Relaxed surfaces of La2Ti2Zr4N9 (C2/m)

Miller indices refer to the conventional cell with roughly a = 5.6 Å, b = 9.6 Å, c = 8.5 Å, beta = 90.3°. A slab's termination, or an adsorbate's site, needn't be the most stable one. Unless it was free, the lattice is the bulk crystal's, which may come from another functional.

A (13-2) slab (10 La, 45 N, 10 Ti and 20 Zr atoms), relaxed in r2SCAN:
85
Lattice="9.6401 0 0 -0.0444 10.1489 0 0 0 25.4852" pbc="T T F"
N 9.482 0.52 7.838
La 1.765 8.393 7.874
N 3.118 0.489 7.997
La 7.795 8.567 7.954
N 6.56 0.57 8.076
Zr 4.803 1.858 8.077
N 6.405 3.551 8.102
Zr 1.523 1.861 8.152
N 0.032 3.578 8.188
N 3.125 3.567 8.157
N 3.041 6.438 8.248
N 0.001 6.625 8.189
Ti 8.055 1.775 8.268
Zr 8.043 5.071 8.292
Zr 4.784 5.166 8.253
N 6.449 6.543 8.333
Ti 1.634 5.016 8.424
N 4.758 1.968 10.113
N 8.004 1.943 10.217
N 1.671 2.005 10.226
Zr -0.005 3.388 10.416
Ti 3.228 3.431 10.44
Zr 6.368 3.437 10.426
N 1.602 5.027 10.383
N 4.794 5.052 10.353
N 8.019 5.063 10.406
Ti 6.334 6.732 10.45
N 1.634 8.153 10.413
La 3.13 10.103 10.444
Zr 3.225 6.689 10.483
Zr -0.026 6.795 10.452
N 7.878 8.102 10.475
La 6.386 10.097 10.496
N 4.85 8.123 10.629
N 3.181 3.483 12.47
N 6.528 3.575 12.575
N 9.564 3.554 12.566
Zr 4.831 4.963 12.633
Ti 8.071 4.977 12.627
La 1.607 1.493 12.715
Zr 1.564 5.015 12.701
N -0.02 6.591 12.743
N 6.44 6.566 12.693
La 8.038 1.54 12.77
N 3.16 6.616 12.792
Zr 8.037 8.168 12.785
Ti 1.53 8.205 12.858
Zr 4.769 8.22 12.852
N 0.037 9.629 12.919
N 3.073 9.608 12.91
N 6.419 9.699 13.015
N 4.751 5.059 14.856
La 3.215 3.086 14.989
La 6.47 3.08 15.041
N 1.723 5.081 15.011
Zr -0.014 6.388 15.033
Ti 3.267 6.45 15.035
Zr 6.376 6.494 15.002
Ti 6.372 9.751 15.045
N 7.967 5.03 15.072
N 1.581 8.119 15.08
N 4.806 8.13 15.132
N 7.998 8.155 15.102
Zr 3.233 9.746 15.059
Zr -0.035 9.794 15.069
N 7.974 1.029 15.259
N 1.641 1.091 15.269
N 4.887 1.066 15.372
Ti 7.967 8.166 17.061
Ti 1.59 1.258 17.217
N 3.152 6.64 17.152
N 6.56 6.745 17.237
Zr 4.816 8.016 17.233
Zr 1.558 8.111 17.193
Zr 8.122 1.172 17.333
N 9.599 6.558 17.296
N 6.476 9.615 17.328
N 9.569 9.604 17.297
Zr 4.842 1.176 17.408
N 3.085 2.464 17.409
N 3.195 9.632 17.383
N 6.527 2.544 17.488
La 1.806 4.616 17.532
N 0.163 2.514 17.647
La 7.836 4.79 17.611

A (001) slab (4 La, 18 N, 4 Ti and 8 Zr atoms), relaxed in r2SCAN:
34
Lattice="5.5628 0 0 -2.7771 4.82 0 0 0 32.6543" pbc="T T F"
La 0.155 3.192 8.103
N -1.687 3.181 9.522
N 0.918 1.736 9.692
N 0.922 4.622 9.697
Zr 1.759 0.005 10.695
Zr 4.55 1.552 10.69
Ti 1.756 3.17 10.861
N 2.717 1.6 12.058
N 0.014 3.157 12.081
N 2.752 4.773 12.055
Zr 3.685 3.202 13.4
Zr 0.953 4.78 13.415
Ti 0.897 1.533 13.461
N 1.827 0.023 14.519
N -0.908 1.604 14.527
N 1.768 3.06 14.508
La 2.738 1.567 16.327
La -0.009 3.154 16.327
N 0.961 1.662 18.146
N 3.636 3.117 18.127
N 0.901 4.699 18.135
Ti 1.831 3.189 19.193
Zr -1.001 4.761 19.239
Zr 4.607 1.52 19.254
N 2.715 1.564 20.574
N 0.011 3.122 20.597
N 2.762 4.769 20.6
Ti 0.973 1.552 21.794
Zr -1.821 3.169 21.965
Zr 0.97 4.716 21.959
N 1.807 0.099 22.957
N 1.811 2.986 22.963
N 4.415 1.541 23.133
La 2.574 1.529 24.551

A (101) slab (10 La, 45 N, 10 Ti and 20 Zr atoms), relaxed in r2SCAN:
85
Lattice="9.6326 0 0 0 10.1982 0 0 0 25.5961" pbc="T T F"
N 0 9.772 7.832
La 1.781 1.679 8.015
La 7.852 1.679 8.015
N 3.242 9.619 8.131
N 6.39 9.619 8.131
N 0 6.646 8.249
N 3.238 6.627 8.217
N 6.395 6.627 8.217
Zr 1.583 8.341 8.213
Zr 8.05 8.341 8.213
N 0 3.502 8.252
N 3.223 3.688 8.347
N 6.409 3.688 8.347
Ti 4.816 8.391 8.28
Zr 1.634 5.105 8.363
Zr 7.999 5.105 8.363
Ti 4.816 5.05 8.462
N 4.816 8.281 10.176
N 1.549 8.175 10.299
N 8.084 8.175 10.299
N 1.565 5.13 10.45
N 8.067 5.13 10.45
La 3.2 0.071 10.522
La 6.432 0.071 10.522
N 1.583 2.043 10.531
N 8.049 2.043 10.531
Ti 0 3.36 10.527
Zr 3.27 3.469 10.541
Zr 6.363 3.469 10.541
N 4.816 5.124 10.481
Zr 3.253 6.744 10.5
Zr 6.38 6.744 10.5
Ti 0 6.833 10.469
N 4.816 1.973 10.782
N 0 6.692 12.463
N 3.214 6.623 12.646
N 6.418 6.623 12.646
Ti 4.816 5.238 12.695
Zr 1.56 1.965 12.838
Zr 8.072 1.965 12.838
N 0 3.564 12.798
N 3.222 3.564 12.798
N 6.41 3.564 12.798
Zr 1.56 5.163 12.758
Zr 8.072 5.163 12.758
La 1.591 8.663 12.798
La 8.041 8.663 12.798
Ti 4.816 1.89 12.901
N 3.214 0.505 12.95
N 6.418 0.505 12.95
N 0 0.436 13.133
N 4.816 5.155 14.814
Ti 0 0.295 15.127
Zr 3.253 0.384 15.096
Zr 6.38 0.384 15.096
N 1.565 1.998 15.146
N 4.816 2.004 15.115
N 8.067 1.998 15.146
Zr 3.27 3.659 15.055
Zr 6.363 3.659 15.055
Ti 0 3.768 15.069
N 1.583 5.085 15.065
N 8.049 5.085 15.065
La 3.2 7.057 15.074
La 6.432 7.057 15.074
N 1.549 9.152 15.297
N 8.084 9.152 15.297
N 4.816 9.045 15.42
Ti 4.816 2.078 17.134
Zr 1.634 2.023 17.233
Zr 7.999 2.023 17.233
N 3.223 3.44 17.249
N 6.409 3.44 17.249
N 0 0.482 17.347
N 0 3.626 17.344
Ti 4.816 8.936 17.316
N 3.238 0.501 17.379
N 6.395 0.501 17.379
Zr 1.583 8.986 17.383
Zr 8.05 8.986 17.383
N 3.242 7.708 17.465
N 6.39 7.708 17.465
La 1.781 5.449 17.581
La 7.852 5.449 17.581
N 0 7.554 17.764

A (13-1) slab (8 La, 36 N, 8 Ti and 16 Zr atoms), relaxed in r2SCAN:
68
Lattice="9.6401 0 0 4.7731 8.9415 0 0 0 26.1979" pbc="T T F"
La 8.29 7.837 7.621
N 4.593 0.657 7.993
N 7.985 0.417 8.214
N 1.849 0.306 8.302
Zr 9.614 1.572 8.693
Zr 6.406 1.653 8.706
Ti 3.15 1.647 8.933
N 11.269 3.134 9.161
N 7.965 3.19 9.178
N 4.826 3.21 9.298
Zr 9.572 4.654 9.729
Zr 3.209 4.58 9.77
Ti 6.382 4.606 9.874
N 7.865 6.032 9.889
N 4.834 6.009 10.064
N 11.237 5.952 10.15
La 12.605 7.932 10.091
La 6.365 7.948 10.441
N 6.486 1.111 10.725
N 9.566 1.077 10.674
N 3.162 1.083 10.791
Zr 1.514 2.437 11.414
Zr 4.838 2.399 11.354
Ti 8.042 2.457 11.372
N 6.433 3.988 11.74
N 9.599 4.023 11.737
N 3.166 4.01 11.803
Ti 11.141 5.623 12.214
Zr 4.775 5.604 12.313
Zr 8.043 5.577 12.26
N 12.691 6.918 12.632
N 9.678 6.966 12.724
N 6.413 6.991 12.818
La 11.282 8.908 13.007
La 3.131 0.034 13.191
N 8 1.95 13.38
N 4.735 1.975 13.474
N 1.723 2.024 13.566
Zr 9.638 3.338 13.885
Zr 6.37 3.364 13.937
Ti 3.273 3.318 13.984
N 11.247 4.931 14.394
N 4.815 4.919 14.461
N 7.98 4.953 14.458
Ti 6.371 6.485 14.826
Zr 9.575 6.542 14.844
Zr 12.899 6.505 14.784
N 11.251 7.859 15.407
N 7.927 7.831 15.473
N 4.847 7.864 15.524
La 8.048 0.994 15.757
N 3.176 2.99 16.048
La 1.809 1.01 16.107
N 9.579 2.932 16.134
N 6.548 2.909 16.309
Ti 8.032 4.336 16.324
Zr 11.204 4.361 16.427
Zr 4.842 4.287 16.469
N 9.587 5.732 16.9
N 3.145 5.807 17.037
N 6.448 5.751 17.02
Ti 11.263 7.294 17.265
Zr 8.007 7.289 17.492
Zr 4.799 7.37 17.505
N 12.564 8.635 17.896
N 6.428 8.525 17.983
N 9.821 8.284 18.205
La 6.123 1.105 18.577

A (201) slab (8 La, 36 N, 8 Ti and 16 Zr atoms), relaxed in r2SCAN:
68
Lattice="9.6326 0 0 4.8163 8.9689 0 0 0 26.2011" pbc="T T F"
N 9.748 6.75 8.001
La 8.899 8.765 8.015
N 13.017 6.676 8.287
N 7.086 7.472 8.311
Zr 11.263 5.603 8.728
Zr 8.03 5.731 8.765
Ti 4.642 5.449 8.91
N 6.379 4.154 9.15
N 3.304 4.017 9.231
N 9.658 4.083 9.289
Zr 8.006 2.67 9.742
Zr 1.599 2.592 9.787
Ti 4.872 2.674 9.909
N 3.227 1.187 10.033
N 9.579 1.187 10.023
N 6.341 1.273 9.957
La 12.657 8.284 10.037
La 6.311 8.214 10.38
N 4.775 6.142 10.677
N 8.079 6.113 10.841
N 11.203 6.097 10.779
Ti 9.621 4.889 11.313
Zr 6.375 4.751 11.423
Zr 3.264 4.765 11.466
N 8.064 3.214 11.766
N 11.236 3.199 11.763
N 4.792 3.203 11.867
Zr 3.293 1.575 12.237
Zr 6.368 1.636 12.253
Ti 9.54 1.588 12.304
N 8.039 0.211 12.587
N 1.626 0.246 12.66
N 4.82 0.187 12.917
La 11.309 7.255 13.05
La 7.956 7.156 13.151
N 9.629 5.255 13.284
N 3.19 5.196 13.541
N 6.41 5.232 13.614
Zr 8.08 3.806 13.948
Ti 4.909 3.855 13.897
Zr 11.156 3.867 13.964
N 9.657 2.239 14.334
N 3.213 2.244 14.438
N 6.385 2.229 14.435
Zr 1.552 0.678 14.735
Zr 8.074 0.691 14.778
Ti 4.828 0.554 14.888
N 8.062 8.315 15.423
N 11.186 8.298 15.36
N 4.857 8.269 15.524
La 12.955 6.197 15.821
N 8.108 4.169 16.244
N 4.87 4.255 16.178
N 11.222 4.256 16.168
La 6.608 6.127 16.164
Ti 9.577 2.768 16.292
Zr 3.217 2.85 16.414
Zr 6.443 2.772 16.459
N 4.791 1.359 16.912
N 1.512 1.426 16.97
N 8.07 1.289 17.051
Ti 4.99 8.962 17.291
Zr 11.235 8.681 17.436
Zr 8.003 8.809 17.473
N 12.179 6.94 17.89
N 6.248 7.736 17.914
La 10.366 5.647 18.187
N 9.517 7.662 18.2

A (111) slab (6 La, 27 N, 6 Ti and 12 Zr atoms), relaxed in r2SCAN:
51
Lattice="5.5628 0 0 2.7485 9.8022 0 0 0 28.2719" pbc="T T F"
Ti 5.986 8.684 8.049
N 1.861 0.001 8.547
N 5.291 7.048 8.654
N 6.327 3.915 8.807
La 5.647 1.816 8.896
Zr 4.698 5.037 9.403
N 7.212 9.024 9.435
Zr 3.612 8.098 9.514
N 3.78 3.151 10.111
N 2.828 6.136 10.118
Zr 1.9 4.157 10.547
La 2.909 0.9 10.674
Zr 6.483 7.226 10.668
N 5.533 5.302 11.318
N 4.592 8.232 11.298
N 0.92 2.364 11.398
Ti 4.684 3.316 12.105
Ti 3.603 6.471 12.106
N 7.424 7.435 12.6
N 2.801 4.522 12.722
N 3.721 1.616 12.863
Zr 1.804 2.562 13.434
Zr 6.445 5.603 13.436
La 5.522 9.01 13.453
N 4.536 6.657 13.866
N 5.549 3.704 14.136
N 0.998 0.751 14.406
Zr 4.652 1.805 14.836
Zr 3.73 4.845 14.838
La 2.761 8.2 14.819
N 1.813 5.792 15.409
N 2.733 2.886 15.55
N 6.422 9.775 15.672
Ti 1.931 0.937 16.166
Ti 6.413 4.092 16.167
N 4.614 5.044 16.874
N 5.564 2.106 16.954
N 3.691 8.978 16.974
Zr 4.614 0.182 17.604
La 2.625 6.507 17.598
Zr 3.635 3.251 17.725
N 2.707 1.272 18.154
N 1.755 4.257 18.161
N 6.634 8.186 18.836
Zr 4.67 9.112 18.758
Zr 0.836 2.37 18.869
La 5.45 5.592 19.376
N 4.77 3.493 19.465
N 0.243 0.36 19.618
N 3.674 7.407 19.725
Ti 7.86 8.526 20.223

A (130) slab (8 La, 36 N, 8 Ti and 16 Zr atoms), relaxed in r2SCAN:
68
Lattice="8.5074 0 0 0.056 9.6399 0 0 0 27.7989" pbc="T T F"
N 2.171 2.957 8.023
N 2.121 6.503 7.961
Zr 3.018 4.786 8.762
Zr 3.226 7.877 8.964
Ti 3.134 1.802 9.109
N 7.249 4.772 9.065
La 0.141 2.995 9.185
La 0.174 6.534 9.262
N 4.243 0.061 9.726
N 4.319 3.181 9.808
N 4.348 6.438 9.85
N 1.788 4.817 10.398
Zr 5.863 4.831 10.522
N 1.839 1.673 10.561
N 1.913 7.949 10.588
Zr 5.472 1.562 10.854
Ti 5.515 8.071 10.945
N 6.736 6.616 11.448
N 6.782 9.565 11.502
N 6.711 3.128 11.605
Zr 2.928 9.628 11.575
Zr 2.879 3.352 11.651
Ti 3.013 6.442 11.673
La 8.551 7.939 12.412
La 8.492 1.681 12.459
N 4.294 4.826 12.479
N 4.271 8.009 12.498
N 4.251 1.644 12.561
N 1.771 0.084 13.418
Ti 5.632 3.267 13.434
Zr 5.616 6.358 13.429
N 1.803 6.465 13.381
N 1.817 3.118 13.502
Zr 5.674 9.599 13.508
N 6.728 1.705 14.297
Zr 2.927 4.863 14.291
Ti 2.913 1.555 14.365
N 6.774 4.738 14.381
N 6.797 7.997 14.418
Zr 2.985 8.105 14.37
N 4.293 3.178 15.238
La 0.052 3.142 15.339
N 4.33 6.454 15.301
N 4.306 9.636 15.32
La 0.05 6.524 15.387
Zr 5.666 1.471 16.148
Ti 5.588 8.021 16.125
N 1.834 1.694 16.194
Zr 5.672 4.835 16.224
N 1.819 4.898 16.297
N 1.864 7.846 16.351
Zr 3.073 3.261 16.945
Ti 3.086 6.392 16.853
N 6.705 3.149 17.238
N 6.688 6.513 17.211
Zr 2.738 9.632 17.276
N 6.757 0.006 17.401
N 4.253 8.025 17.949
N 4.225 1.642 17.991
N 4.301 4.761 18.073
La 8.427 7.928 18.537
La 8.403 1.828 18.614
N 1.295 0.051 18.734
Ti 5.411 3.02 18.69
Zr 5.375 6.585 18.835
Zr 5.527 0.036 19.036
N 6.374 1.865 19.776
N 6.479 7.959 19.838

A (11-1) slab (6 La, 27 N, 6 Ti and 12 Zr atoms), relaxed in r2SCAN:
51
Lattice="5.5628 0 0 2.7572 9.7535 0 0 0 28.3756" pbc="T T F"
Zr 5.116 3.457 7.907
N 1.044 2.403 8.669
N 5.936 5.091 8.699
La 2.704 0.579 8.924
N 4.742 8.187 8.882
N 3.808 3.209 9.44
Zr 6.507 7.089 9.4
Ti 1.877 4.06 9.586
N 2.761 6.003 10.098
N 7.45 8.932 10.067
Ti 3.753 7.984 10.441
La 5.504 1.458 10.694
Zr 4.591 4.933 10.666
N 6.538 3.857 11.241
N 5.566 6.831 11.278
N 4.562 9.683 11.338
Zr 1.932 5.713 12.147
Zr 6.442 8.771 12.123
N 3.8 4.763 12.674
N 2.788 7.609 12.842
N 4.638 0.811 12.978
La 5.549 3.144 13.485
Zr 3.754 9.526 13.457
Ti 4.642 6.503 13.58
N 6.445 5.488 14.004
N 5.557 8.413 14.188
N 1.912 1.584 14.371
Ti 3.716 0.57 14.796
La 2.808 3.928 14.891
Zr 7.36 7.3 14.919
N 3.719 6.262 15.398
N 2.763 9.218 15.533
N 4.557 2.31 15.702
Zr 0.862 1.359 16.228
Zr 4.672 8.055 16.252
N 6.553 7.143 17.038
N 2.791 0.242 17.098
N 1.819 3.216 17.134
Zr 3.766 2.14 17.709
La 2.853 5.615 17.682
Ti 7.361 8.842 17.934
N 5.596 1.07 18.277
N 3.665 7.895 18.309
Ti 0.917 3.013 18.79
N 4.549 3.864 18.935
Zr 4.608 9.738 18.976
La 5.653 6.494 19.452
N 6.372 8.639 19.494
N 2.421 1.981 19.676
N 1.75 4.67 19.707
Zr 3.241 3.616 20.468
